Relaxed structures from a DFT study of these cases:
- solid Hf(hmds)2Cl2; molecular crystal, 4 formula units per primitive cell, hypothetical packing copied from the Ti analogue
- gaseous Hf(hmds)2Cl2; 4 formula units per primitive cell, hypothetical packing copied from the Ti analogue

They can include metastable forms, forms that only their symmetry keeps from distorting, and reference structures, such as a clean host or a free molecule. Many lattices were held, and may come from another functional.

The crystal (HfSi4C12H36N2Cl2), relaxed in rev-vdW-DF2 with the lattice free:
{"group": "P2_12_12_1", "cell": {"a": 12.562, "b": 13.25, "c": 14.69}, "sites": [["C", "4a", 0.0005, 0.5889, 0.9482], ["C", "4a", 0.0125, 0.0614, 0.7537], ["C", "4a", 0.0187, 0.6096, 0.4393], ["C", "4a", 0.0352, 0.8772, 0.3684], ["C", "4a", 0.0492, 0.837, 0.9323], ["C", "4a", 0.0696, 0.7017, 0.2318], ["C", "4a", 0.0754, 0.3772, 0.3123], ["C", "4a", 0.1713, 0.4617, 0.8552], ["C", "4a", 0.1841, 0.1838, 0.9736], ["C", "4a", 0.192, 0.0169, 0.1207], ["C", "4a", 0.2304, 0.116, 0.3623], ["C", "4a", 0.2449, 0.7271, 0.0119], ["Cl", "4a", 0.0821, 0.8014, 0.6254], ["Cl", "4a", 0.2333, 0.544, 0.6156], ["H", "4a", 0.0032, 0.4155, 0.3375], ["H", "4a", 0.0049, 0.3346, 0.6269], ["H", "4a", 0.0094, 0.7994, 0.9898], ["H", "4a", 0.0182, 0.441, 0.1158], ["H", "4a", 0.0225, 0.5574, 0.4978], ["H", "4a", 0.0239, 0.551, 0.6788], ["H", "4a", 0.0318, 0.634, 0.2024], ["H", "4a", 0.0407, 0.0159, 0.5432], ["H", "4a", 0.0454, 0.6031, 0.0112], ["H", "4a", 0.0542, 0.8393, 0.433], ["H", "4a", 0.0594, 0.5727, 0.3822], ["H", "4a", 0.0597, 0.917, 0.9508], ["H", "4a", 0.0609, 0.1476, 0.5591], ["H", "4a", 0.0609, 0.9935, 0.7402], ["H", "4a", 0.0644, 0.6772, 0.4586], ["H", "4a", 0.0667, 0.1269, 0.7572], ["H", "4a", 0.11, 0.9085, 0.3408], ["H", "4a", 0.1111, 0.3371, 0.3702], ["H", "4a", 0.1126, 0.7406, 0.1766], ["H", "4a", 0.1211, 0.395, 0.8682], ["H", "4a", 0.1294, 0.6766, 0.2817], ["H", "4a", 0.1311, 0.4371, 0.2912], ["H", "4a", 0.1422, 0.2523, 0.9507], ["H", "4a", 0.1488, 0.1397, 0.3456], ["H", "4a", 0.1615, 0.9915, 0.1873], ["H", "4a", 0.1738, 0.1258, 0.9202], ["H", "4a", 0.1739, 0.3013, 0.5], ["H", "4a", 0.1758, 0.9566, 0.0708], ["H", "4a", 0.1991, 0.6646, 0.042], ["H", "4a", 0.2177, 0.4467, 0.793], ["H", "4a", 0.221, 0.9748, 0.6263], ["H", "4a", 0.2251, 0.0591, 0.417], ["H", "4a", 0.227, 0.4697, 0.9128], ["H", "4a", 0.2304, 0.7988, 0.478], ["H", "4a", 0.236, 0.9221, 0.8021], ["H", "4a", 0.2495, 0.2126, 0.5636], ["Hf", "4a", 0.2165, 0.7007, 0.691], ["N", "4a", 0.1422, 0.2307, 0.17], ["N", "4a", 0.1674, 0.684, 0.8212], ["Si", "4a", 0.03, 0.2921, 0.2174], ["Si", "4a", 0.0854, 0.5768, 0.843], ["Si", "4a", 0.1255, 0.1377, 0.0839], ["Si", "4a", 0.1824, 0.7784, 0.905]]}

A free molecule (12 C, 2 Cl, 36 H, 1 Hf, 2 N and 4 Si atoms), relaxed in rev-vdW-DF2:
57
pbc="F F F"
H -0.006 -3.35 2.772
H -1.64 -3.483 2.085
H -1.044 -1.908 2.656
H 0.701 -3.806 -1.516
H -0.379 -4.78 -0.489
H 1.312 -4.523 -0.008
H -2.109 -0.984 -0.129
H -2.349 -2.691 -0.577
H -1.399 -1.637 -1.627
H 3.493 0.731 1.679
H 4.333 -0.514 2.628
H 2.67 -0.051 3.056
H 2.167 -2.93 3.169
H 3.773 -3.319 2.529
H 2.336 -4.048 1.79
H 3.632 -2.765 -0.918
H 4.959 -2.165 0.113
H 4.072 -1.041 -0.939
H -0.061 0.364 2.301
H -0.088 1.995 3.017
H 1.171 1.572 1.854
H -0.824 4.437 1.693
H -1.284 4.531 -0.02
H 0.386 4.117 0.427
H -3.581 2.326 0.82
H -2.892 2.189 2.452
H -3.033 0.745 1.426
H -1.554 -0.178 -3.621
H -2.841 0.939 -4.122
H -3.058 -0.06 -2.667
H -3.936 2.425 -1.398
H -3.491 3.399 -2.811
H -2.923 3.88 -1.202
H -0.021 3.796 -2.697
H -0.901 3.323 -4.175
H 0.453 2.332 -3.591
Cl 1.11 -0.699 -3.064
Cl 2.708 1.789 -0.759
N 1.152 -1.254 0.394
N -0.769 1.364 -0.778
C -0.747 -2.838 2.143
C 0.44 -4.041 -0.471
C -1.618 -1.862 -0.571
C 3.355 -0.22 2.21
C 2.726 -3.126 2.241
C 3.96 -1.923 -0.287
C 0.104 1.43 2.088
C -0.672 3.975 0.703
C -2.806 1.824 1.415
C -2.319 0.516 -3.247
C -3.12 3.013 -1.847
C -0.41 2.936 -3.267
Si -0.126 -2.474 0.405
Si 2.739 -1.616 1.111
Si -1.062 2.135 0.784
Si -1.62 1.935 -2.231
Hf 0.931 0.266 -0.932

A free molecule (12 C, 2 Cl, 36 H, 1 Hf, 2 N and 4 Si atoms), relaxed in rev-vdW-DF2:
57
pbc="F F F"
H 0.785 -4.118 -1.026
H -0.754 -4.657 -0.32
H 0.734 -4.741 0.644
H -2.033 -0.832 -0.341
H -2.484 -2.551 -0.367
H -1.443 -1.898 -1.642
H -1.189 -1.453 2.593
H 0.056 -2.66 2.983
H -1.548 -3.186 2.427
H 2.116 -3.542 2.496
H 3.864 -3.428 2.22
H 2.833 -4.206 1.003
H 3.671 -2.472 -1.305
H 4.99 -2.04 -0.187
H 4.112 -0.764 -1.053
H 3.378 0.59 1.778
H 4.347 -0.698 2.529
H 2.665 -0.435 3.049
H 0.301 0.344 2.175
H -0.074 1.83 3.075
H 1.226 1.836 1.872
H -0.816 4.215 1.982
H -1.901 4.413 0.591
H -0.138 4.3 0.341
H -3.557 1.673 0.724
H -3.01 1.902 2.4
H -2.759 0.341 1.587
H -0.797 3.221 -4.252
H 0.443 2.047 -3.77
H 0.288 3.587 -2.888
H -3.288 0.259 -2.389
H -1.868 -0.165 -3.377
H -3.009 1.075 -3.946
H -2.301 4.356 -1.567
H -3.501 3.152 -1.028
H -3.367 3.568 -2.747
Cl 0.985 -0.698 -3.15
Cl 2.763 1.754 -0.819
N 1.162 -1.289 0.273
N -0.699 1.419 -0.764
C 0.193 -4.138 -0.097
C -1.661 -1.841 -0.563
C -0.764 -2.423 2.289
C 2.881 -3.377 1.722
C 3.993 -1.736 -0.551
C 3.336 -0.434 2.175
C 0.222 1.435 2.087
C -0.984 3.915 0.934
C -2.753 1.432 1.436
C -0.278 2.782 -3.383
C -2.508 0.667 -3.051
C -2.785 3.404 -1.824
Si -0.201 -2.392 0.492
Si 2.783 -1.689 0.889
Si -1.068 2.035 0.851
Si -1.542 2.038 -2.203
Hf 0.953 0.268 -1.009
